Relaxed structures from a DFT study of the reaction SiH4(g) + Cl* → H* + SiH3Cl(g) (exchange with a surface group; the two bonds swap partners) at a surface Si atom on Cl-covered Si(110)

They can include metastable forms and reference structures, such as a clean host or a free molecule. Learned potentials proposed many of the starting structures, and made any amorphous part.

A slab (Cl12H16Si61), relaxed in r2SCAN+rVV10 with the first 24 atoms held:
89
Lattice="11.5311 0 0 0 10.8716 0 0 0 27.5" pbc="T T F"
H 0 0.499 6
H 3.844 0.499 6
H 7.687 0.499 6
H 1.922 3.578 6
H 5.766 3.578 6
H 9.609 3.578 6
H 0 5.934 6
H 3.844 5.934 6
H 7.687 5.934 6
H 1.922 9.014 6
H 5.766 9.014 6
H 9.609 9.014 6
Si 0 1.359 7.217
Si 3.844 1.359 7.217
Si 7.687 1.359 7.217
Si 1.922 2.718 7.217
Si 5.766 2.718 7.217
Si 9.609 2.718 7.217
Si 0 6.795 7.217
Si 3.844 6.795 7.217
Si 7.687 6.795 7.217
Si 1.922 8.154 7.217
Si 5.766 8.154 7.217
Si 9.609 8.154 7.217
Si 1.921 4.077 9.133
Si 5.765 4.078 9.131
Si 9.609 4.077 9.132
Si -0.001 5.433 9.126
Si 3.843 5.434 9.127
Si 7.687 5.434 9.127
Si 1.921 9.513 9.132
Si 5.765 9.513 9.133
Si 9.609 9.513 9.132
Si -0.001 10.87 9.127
Si 3.843 10.869 9.126
Si 7.687 10.869 9.126
Si -0.001 1.364 11.04
Si 3.842 1.364 11.037
Si 7.686 1.364 11.037
Si 5.764 2.713 11.048
Si -0.001 6.799 11.037
Si 3.842 6.8 11.04
Si 7.687 6.799 11.039
Si 1.921 2.713 11.051
Si 9.608 2.713 11.052
Si 1.92 8.149 11.051
Si 5.765 8.148 11.052
Si 9.609 8.149 11.05
Si -0.001 5.419 12.935
Si 3.842 5.42 12.938
Si 7.687 5.419 12.937
Si 3.842 10.853 12.933
Si 7.687 10.853 12.933
Si 11.53 10.855 12.938
Si 1.921 4.092 12.96
Si 5.764 4.092 12.955
Si 9.608 4.091 12.96
Si 1.92 9.526 12.959
Si 5.764 9.526 12.96
Si 9.609 9.526 12.958
Si -0.001 1.385 14.799
Si 3.842 1.383 14.79
Si 7.687 1.385 14.79
Si 1.922 2.679 14.824
Si 5.764 2.677 14.814
Si 9.608 2.68 14.825
Si 3.843 6.82 14.8
Si 7.686 6.82 14.798
Si 11.53 6.82 14.795
Si 1.921 8.114 14.823
Si 5.765 8.116 14.827
Si 9.608 8.115 14.823
Cl 3.847 0.523 16.647
Cl 7.682 0.525 16.647
Cl 11.529 5.955 16.65
Cl 0 0.528 16.657
Cl 1.929 3.415 16.736
Cl 5.763 3.42 16.724
Cl 9.601 3.412 16.739
Cl 3.842 5.965 16.659
Cl 7.688 5.962 16.656
Cl 1.918 8.856 16.734
Cl 5.766 8.855 16.738
Cl 9.609 8.856 16.733
H 5.766 0.125 19.294
H 4.56 2.202 19.609
H 6.981 2.202 19.559
Si 5.779 1.442 19.974
H 5.808 1.232 21.441

A slab (Cl12H16Si61), relaxed in r2SCAN+rVV10 with the first 24 atoms held:
89
Lattice="11.5311 0 0 0 10.8716 0 0 0 27.5" pbc="T T F"
H 0 0.499 6
H 3.844 0.499 6
H 7.687 0.499 6
H 1.922 3.578 6
H 5.766 3.578 6
H 9.609 3.578 6
H 0 5.934 6
H 3.844 5.934 6
H 7.687 5.934 6
H 1.922 9.014 6
H 5.766 9.014 6
H 9.609 9.014 6
Si 0 1.359 7.217
Si 3.844 1.359 7.217
Si 7.687 1.359 7.217
Si 1.922 2.718 7.217
Si 5.766 2.718 7.217
Si 9.609 2.718 7.217
Si 0 6.795 7.217
Si 3.844 6.795 7.217
Si 7.687 6.795 7.217
Si 1.922 8.154 7.217
Si 5.766 8.154 7.217
Si 9.609 8.154 7.217
Si 0 0 9.132
Si 3.843 0 9.132
Si 7.687 -0.001 9.131
Si 1.921 4.078 9.128
Si 5.765 4.079 9.127
Si 9.609 4.079 9.126
Si 0 5.436 9.131
Si 3.843 5.435 9.132
Si 7.687 5.436 9.132
Si 1.922 9.515 9.127
Si 5.765 9.514 9.128
Si 9.609 9.514 9.128
Si 7.687 1.364 11.048
Si 1.921 2.714 11.042
Si 5.765 2.714 11.039
Si 9.609 2.713 11.038
Si 0 6.8 11.049
Si 1.922 8.15 11.039
Si 5.765 8.149 11.041
Si 9.609 8.149 11.041
Si 0 1.364 11.051
Si 3.843 1.364 11.05
Si 3.843 6.799 11.05
Si 7.687 6.8 11.05
Si 1.921 4.093 12.942
Si 5.765 4.095 12.937
Si 9.609 4.095 12.934
Si 1.921 9.529 12.937
Si 5.764 9.528 12.939
Si 9.609 9.529 12.94
Si 0 5.422 12.956
Si 3.842 5.422 12.958
Si 7.687 5.422 12.957
Si 0 10.857 12.959
Si 3.843 10.857 12.957
Si 7.686 10.856 12.954
Si -0.001 1.396 14.825
Si 3.845 1.396 14.821
Si 7.687 1.397 14.814
Si 1.922 2.69 14.804
Si 5.765 2.693 14.796
Si 9.609 2.691 14.792
Si 3.842 6.833 14.822
Si 7.687 6.832 14.823
Si 11.53 6.831 14.821
Si 1.919 8.127 14.798
Si 5.765 8.126 14.801
Si 9.609 8.127 14.802
Cl 3.852 0.646 16.728
Cl 7.687 0.645 16.721
Cl 11.519 0.652 16.734
Cl 1.929 3.53 16.669
Cl 5.77 3.539 16.66
Cl 9.602 3.54 16.654
Cl 3.838 6.083 16.729
Cl 7.686 6.083 16.729
Cl 11.53 6.073 16.724
Cl 1.915 8.981 16.657
Cl 5.765 8.97 16.665
Cl 9.61 8.971 16.666
H 7.93 3.964 19.308
H 8.938 1.788 19.626
H 6.526 2.01 19.595
Si 7.796 2.657 19.997
H 7.795 2.873 21.464
